Relaxed structures: P63/mmc Re(0001) on P6/mmm LaCu2(0001)

7 cells of Re(0001) on 3 of LaCu2(0001), with [1-540] along [1-100]; the film is strained by +1.9% and +1.9% in the plane and −1.1% along its normal. The learned potential PET-MAD placed the film on the substrate, for up to three pairs of terminations. DFT then relaxed up to 6 Å on each side of the interface, with the rest of the substrate held and the rest of the film rigid, and the same atoms of each slab alone.

The interface (Cu18La9Re42), relaxed in r2SCAN+rVV10:
69
Lattice="0 7.4189 0 -6.425 -3.7095 0 0 0 35.84" pbc="T T F"
La -4.281 -0.006 6.91
La -6.423 3.703 6.91
La -2.14 3.703 6.91
Cu -6.423 -1.24 8.546
Cu -6.421 1.233 8.543
Cu -2.138 1.233 8.543
Cu -4.281 2.469 8.546
Cu -4.279 4.942 8.543
Cu -2.139 6.179 8.546
La -4.29 -0.006 10.502
La -2.148 3.703 10.502
La -0.007 7.413 10.502
Cu -4.291 -2.477 12.383
Cu -2.156 -1.242 12.384
Cu -2.152 1.234 12.384
Cu -4.289 2.469 12.385
Cu -0.012 2.476 12.38
Cu -0.01 4.942 12.387
La -4.297 -0.004 14.302
La -0.012 0.006 14.254
La -2.153 3.71 14.334
Cu -4.051 -2.256 16.101
Cu -6.369 0.923 16.1
Cu -2.466 1.342 16.099
Cu -0.153 2.178 16.091
Cu -4.488 2.747 16.09
Cu -1.825 6.213 16.092
Re -2.159 3.717 18.096
Re -3.1 -1.012 18.217
Re -5.781 -0.525 18.22
Re -1.226 1.033 18.231
Re -4.017 1.554 18.217
Re -4.946 4.248 18.234
Re -0.301 5.86 18.233
Re -6.137 -2.108 20.316
Re -1.553 -0.53 20.314
Re -4.299 0.007 20.33
Re -2.459 2.143 20.257
Re -5.212 2.652 20.315
Re -0.645 4.24 20.259
Re -3.37 4.764 20.257
Re -3.075 -1.067 22.591
Re -5.833 -0.52 22.591
Re -1.24 1.062 22.586
Re -3.98 1.595 22.59
Re -2.155 3.713 22.578
Re -4.906 4.246 22.586
Re -0.318 5.83 22.584
Re -6.132 -2.115 24.711
Re -1.542 -0.526 24.711
Re -4.296 0.004 24.711
Re -2.46 2.124 24.711
Re -5.214 2.654 24.711
Re -0.625 4.244 24.711
Re -3.378 4.774 24.711
Re -3.071 -1.055 26.958
Re -5.825 -0.525 26.958
Re -1.236 1.065 26.958
Re -3.989 1.595 26.958
Re -2.154 3.714 26.958
Re -4.907 4.244 26.958
Re -0.318 5.834 26.958
Re -6.13 -2.114 29.027
Re -1.541 -0.524 29.027
Re -4.295 0.006 29.027
Re -2.459 2.126 29.027
Re -5.212 2.656 29.027
Re -0.623 4.245 29.027
Re -3.377 4.775 29.027

The strained slab of P63/mmc Re(0001) alone (Re42), relaxed in r2SCAN+rVV10:
42
Lattice="0 7.4189 0 -6.425 -3.7095 0 0 0 24" pbc="T T F"
Re -3.087 -1.05 6.607
Re -5.841 -0.521 6.607
Re -1.251 1.069 6.607
Re -4.005 1.599 6.607
Re -2.169 3.719 6.607
Re -4.923 4.249 6.607
Re -0.334 5.839 6.607
Re -6.144 -2.112 8.663
Re -1.554 -0.522 8.663
Re -4.308 0.008 8.663
Re -2.472 2.128 8.663
Re -5.226 2.658 8.663
Re -0.637 4.247 8.663
Re -3.39 4.777 8.663
Re -3.083 -1.051 10.954
Re -5.837 -0.521 10.954
Re -1.247 1.069 10.954
Re -4.001 1.599 10.954
Re -2.165 3.719 10.954
Re -4.919 4.248 10.954
Re -0.33 5.838 10.954
Re -6.136 -2.111 13.084
Re -1.547 -0.521 13.084
Re -4.3 0.009 13.084
Re -2.465 2.129 13.084
Re -5.218 2.659 13.084
Re -0.629 4.248 13.084
Re -3.382 4.778 13.084
Re -3.076 -1.05 15.33
Re -5.83 -0.52 15.33
Re -1.24 1.069 15.33
Re -3.994 1.599 15.33
Re -2.158 3.719 15.33
Re -4.912 4.249 15.33
Re -0.323 5.839 15.33
Re -6.135 -2.109 17.399
Re -1.546 -0.519 17.399
Re -4.299 0.011 17.399
Re -2.463 2.13 17.399
Re -5.217 2.66 17.399
Re -0.628 4.25 17.399
Re -3.381 4.78 17.399

The interface (Cu18La9Re42), relaxed in r2SCAN+rVV10:
69
Lattice="0 7.4189 0 -6.425 -3.7095 0 0 0 35.84" pbc="T T F"
Cu -4.278 -2.464 6.526
Cu -6.42 -1.229 6.524
Cu -2.137 -1.229 6.524
Cu -6.42 1.245 6.526
Cu -2.136 1.245 6.526
Cu -4.278 2.481 6.524
La -6.419 -3.705 8.283
La -4.277 0.005 8.283
La -2.136 3.714 8.283
Cu -4.282 -2.47 10.205
Cu -2.143 -1.233 10.208
Cu -6.424 1.24 10.205
Cu -2.141 1.24 10.205
Cu -4.284 2.476 10.208
Cu -0.001 2.476 10.208
La -4.288 0.004 12.105
La -0.002 0.003 12.097
La -2.147 3.711 12.088
Cu -4.282 -2.457 13.982
Cu -2.133 -1.232 13.98
Cu -2.159 1.242 13.987
Cu -4.296 2.492 13.987
Cu -0.019 2.467 13.985
Cu 0.001 4.938 13.982
La -4.291 0.007 15.912
La -0.01 0.006 15.941
La -2.141 3.72 15.92
Re -3.056 -1.008 18.509
Re -5.881 -0.538 18.505
Re -1.338 1.107 18.505
Re -4.066 1.665 18.506
Re -4.906 4.333 18.511
Re -0.329 5.804 18.508
Re -2.201 3.748 18.59
Re -6.18 -2.083 20.588
Re -1.573 -0.491 20.588
Re -4.338 0.04 20.568
Re -2.494 2.133 20.605
Re -5.252 2.699 20.587
Re -0.644 4.298 20.604
Re -3.445 4.819 20.608
Re -3.106 -1.026 22.891
Re -5.858 -0.495 22.891
Re -1.266 1.094 22.889
Re -4.021 1.623 22.89
Re -2.186 3.744 22.888
Re -4.942 4.271 22.889
Re -0.352 5.867 22.891
Re -6.165 -2.082 25.013
Re -1.575 -0.492 25.013
Re -4.329 0.038 25.013
Re -2.493 2.158 25.013
Re -5.247 2.688 25.013
Re -0.657 4.277 25.013
Re -3.411 4.807 25.013
Re -3.104 -1.021 27.26
Re -5.858 -0.492 27.26
Re -1.269 1.098 27.26
Re -4.022 1.628 27.26
Re -2.187 3.748 27.26
Re -4.94 4.278 27.26
Re -0.351 5.868 27.26
Re -6.163 -2.08 29.329
Re -1.574 -0.49 29.329
Re -4.328 0.039 29.329
Re -2.492 2.159 29.329
Re -5.245 2.689 29.329
Re -0.656 4.279 29.329
Re -3.41 4.809 29.329
